Relaxed structures: Pt3AuSb8

In Pt3AuSb8, every Sb atom was replaced by As, Sn or Bi. Each began in the structure of Pt3AuSb8, and the atoms and the lattice relaxed within its symmetry.

Pt3AuSb8 (R-3), relaxed in PBEsol (VASP):
{"group": "R-3", "cell": {"a": 9.203, "c": 11.296}, "sites": [["Au", "3b", 0, 0, 0.5], ["Pt", "9d", 0, 0.5, 0.5], ["Sb", "6c", 0, 0, 0.1259], ["Sb", "18f", 0.0022, 0.2567, 0.627]]}

Pt3AuAs8 (R-3), relaxed in PBEsol (VASP):
{"group": "R-3", "cell": {"a": 8.522, "c": 10.517}, "sites": [["As", "6c", 0, 0, 0.1166], ["As", "18f", 0.0094, 0.7494, 0.3699], ["Au", "3b", 0, 0, 0.5], ["Pt", "9d", 0, 0.5, 0.5]]}

Pt3AuSn8 (R-3), relaxed in PBEsol (VASP):
{"group": "R-3", "cell": {"a": 9.263, "c": 11.34}, "sites": [["Au", "3b", 0, 0, 0.5], ["Pt", "9d", 0, 0.5, 0.5], ["Sn", "6c", 0, 0, 0.1316], ["Sn", "18f", 0.0075, 0.2619, 0.6264]]}

Pt3AuBi8 (R-3), relaxed in PBEsol (VASP):
{"group": "R-3", "cell": {"a": 9.592, "c": 11.695}, "sites": [["Au", "3b", 0, 0, 0.5], ["Bi", "6c", 0, 0, 0.1306], ["Bi", "18f", 0.0072, 0.2597, 0.6252], ["Pt", "9d", 0, 0.5, 0.5]]}

Pt3AuBi8 (R-3), held on the lattice of Pt3AuSb8, relaxed in r2SCAN (VASP):
{"group": "R-3", "cell": {"a": 9.272, "c": 11.372}, "sites": [["Au", "3b", 0, 0, 0.5], ["Bi", "6c", 0, 0, 0.1295], ["Bi", "18f", 0.0065, 0.2578, 0.6253], ["Pt", "9d", 0, 0.5, 0.5]]}

Pt3AuBi8 (R-3), held on the lattice of Pt3AuSb8, relaxed in PBEsol (VASP):
{"group": "R-3", "cell": {"a": 9.203, "c": 11.296}, "sites": [["Au", "3b", 0, 0, 0.5], ["Bi", "6c", 0, 0, 0.1304], ["Bi", "18f", 0.0078, 0.2582, 0.625], ["Pt", "9d", 0, 0.5, 0.5]]}
